Relaxed crystal structures

CuAlSe2 (P-4m2), relaxed in HSE06:
{"group": "P-4m2", "cell": {"a": 3.918, "c": 5.699}, "sites": [["Cu", "1a", 0, 0, 0], ["Al", "1c", 0.5, 0.5, 0.5], ["Se", "2g", 0, 0.5, 0.2524]]}

CuAlSe2 (Pmc21), relaxed in HSE06:
{"group": "Pmc2_1", "cell": {"a": 3.901, "b": 6.896, "c": 6.523}, "sites": [["Cu", "2a", 0, 0.3261, 0], ["Al", "2b", 0.5, 0.8396, -0.0116], ["Se", "2a", 0, 0.3361, 0.3721], ["Se", "2b", 0.5, 0.8372, 0.3578]]}

AgGaS2 (Pmc21), relaxed in HSE06:
{"group": "Pmc2_1", "cell": {"a": 3.745, "b": 7.142, "c": 6.517}, "sites": [["Ag", "2a", 0, 0.3372, 0], ["Ga", "2b", 0.5, 0.8504, -0.0156], ["S", "2a", 0, 0.3185, 0.3886], ["S", "2b", 0.5, 0.8623, 0.3363]]}
